Relaxed point defects in HfZr2C2 (C2/c)

Each is one defect in a periodic cell, named by the atoms that it adds and removes. Nearby atoms may have rearranged, and its site needn't be the most stable one. Unless it was free, the lattice is the bulk crystal's, which may come from another functional.

Cu in place of one Hf atom (C20CuHf9Zr20), relaxed in r2SCAN:
50
Lattice="7.558 0 -5.4197 -6.7501 4.9897 -5.4184 -13.5003 19.9588 -10.8369" pbc="T T T"
Zr -8.335 20.674 -17.604
C -7.385 19.098 -16.315
C -10.228 20.776 -16.242
Zr -6.396 14.272 -14.9
Zr -6.396 17.495 -14.901
Zr -9.219 19.262 -14.89
Hf -12.114 20.658 -14.894
C -5.406 15.796 -13.554
C -8.3 14.137 -13.545
C -2.579 14.16 -13.541
C -11.162 19.171 -13.538
C -13.989 20.774 -13.53
Hf -1.581 9.286 -12.181
Zr -4.457 10.696 -12.195
Zr -7.272 12.489 -12.227
Zr -1.603 12.474 -12.196
Hf -10.175 14.288 -12.19
Hf -4.46 14.276 -12.201
Zr -7.318 15.695 -12.192
Zr -10.175 17.484 -12.189
Hf -13.039 19.297 -12.152
C -3.463 9.171 -10.841
C -6.361 10.795 -10.85
C -0.636 10.806 -10.828
C -12.05 14.137 -10.835
C -6.317 14.164 -10.831
C -9.225 15.793 -10.834
Cu 0.353 5.431 -9.481
Zr -2.451 7.479 -9.5
Zr -5.364 9.266 -9.471
Hf -8.236 10.679 -9.485
Hf -2.506 10.673 -9.476
Zr -11.149 12.469 -9.462
Zr -5.361 12.478 -9.485
Zr -8.236 14.256 -9.491
Hf -11.093 15.662 -9.486
C 1.341 4.128 -8.067
C -1.517 5.859 -8.125
C -7.282 9.174 -8.13
C -10.122 10.796 -8.138
C -4.375 10.804 -8.127
Zr 2.313 2.495 -6.77
Hf -0.56 4.328 -6.811
Zr -3.425 5.737 -6.771
Zr -6.281 10.705 -6.769
Zr -6.329 7.5 -6.735
C -2.438 4.202 -5.423
C -5.334 5.858 -5.418
Zr -1.488 2.498 -4.059
Zr -4.381 4.293 -4.071

Cu in place of one Zr atom (C20CuHf10Zr19), relaxed in r2SCAN:
50
Lattice="7.558 0 -5.4197 -6.7501 4.9897 -5.4184 -13.5003 19.9588 -10.8369" pbc="T T T"
Zr -8.338 20.678 -17.605
C -7.351 19.13 -16.256
C -10.255 20.773 -16.254
Cu -6.401 14.531 -14.902
Zr -6.401 17.42 -14.902
Zr -9.262 19.237 -14.894
Hf -12.119 20.646 -14.893
Zr -14.993 22.433 -14.897
C -2.614 14.151 -13.556
C -13.997 20.766 -13.555
C -8.309 14.105 -13.542
C -5.373 15.825 -13.504
C -11.17 19.14 -13.542
Hf -1.595 9.295 -12.193
Zr -4.464 10.698 -12.199
Zr -7.269 12.486 -12.243
Zr -1.61 12.489 -12.195
Hf -10.18 14.254 -12.192
Hf -4.457 14.284 -12.192
Zr -7.316 15.666 -12.233
Zr -10.18 17.466 -12.192
Hf -13.037 19.269 -12.192
C -0.679 10.836 -10.881
C -6.324 14.159 -10.861
C -3.438 9.161 -10.829
C -6.363 10.787 -10.829
C -12.051 14.105 -10.842
C -9.229 15.76 -10.839
Hf 0.349 5.652 -9.483
Zr -2.444 7.476 -9.506
Zr -5.37 9.249 -9.474
Hf -2.475 10.646 -9.473
Hf -8.241 10.667 -9.491
Zr -11.166 12.466 -9.46
Zr -5.367 12.454 -9.487
Zr -8.24 14.239 -9.492
Hf -11.135 15.635 -9.492
C 1.299 4.161 -8.129
C -1.51 5.83 -8.133
C -7.286 9.169 -8.104
C -10.105 10.793 -8.13
C -4.38 10.77 -8.127
Zr 2.309 2.51 -6.772
Hf -0.573 4.3 -6.774
Zr -3.43 5.707 -6.773
Zr -6.341 7.496 -6.723
Zr -6.294 10.676 -6.732
C -2.44 4.171 -5.423
C -5.35 5.83 -5.414
Zr -4.348 4.268 -4.071

Cu in place of one C atom (C19CuHf10Zr20), relaxed in r2SCAN:
50
Lattice="7.558 0 -5.4197 -6.7501 4.9897 -5.4184 -13.5003 19.9588 -10.8369" pbc="T T T"
Zr -8.324 20.702 -17.604
C -7.362 19.134 -16.255
C -10.258 20.792 -16.255
Zr -6.383 14.22 -14.916
Zr -6.382 17.446 -14.91
Zr -9.287 19.208 -14.924
Hf -12.13 20.648 -14.9
Zr -14.975 22.445 -14.927
C -11.177 19.132 -13.555
C -13.997 20.795 -13.567
C -8.31 14.143 -13.545
C -2.576 14.192 -13.523
C -5.415 15.777 -13.549
Hf -13.13 19.103 -12.32
Hf -1.597 9.307 -12.189
Zr -4.452 10.701 -12.208
Zr -7.314 12.483 -12.186
Zr -1.606 12.486 -12.164
Hf -10.192 14.266 -12.183
Hf -4.453 14.297 -12.188
Zr -7.318 15.682 -12.205
Zr -10.199 17.471 -12.185
C -6.33 14.155 -10.86
C -3.459 9.165 -10.824
C -6.366 10.816 -10.834
C -0.641 10.787 -10.822
C -12.043 14.148 -10.841
C -9.226 15.784 -10.848
Zr -2.528 7.475 -9.483
Zr -5.374 9.279 -9.494
Hf -8.25 10.688 -9.487
Hf -2.508 10.662 -9.475
Zr -5.355 12.465 -9.508
Zr -8.232 14.27 -9.485
Hf -11.105 15.688 -9.49
Hf 0.232 5.641 -9.396
Zr -11.014 12.586 -9.368
C 1.293 4.158 -8.113
C -1.53 5.765 -8.123
C -7.289 9.195 -8.147
C -10.089 10.817 -8.114
C -4.373 10.791 -8.134
Zr -6.354 7.607 -6.898
Zr 2.279 2.507 -6.754
Zr -3.335 5.683 -6.845
Zr -6.282 10.724 -6.768
Hf -0.554 4.272 -6.744
C -2.434 4.172 -5.421
Cu -5.344 5.875 -5.397
Zr -4.259 4.107 -3.94
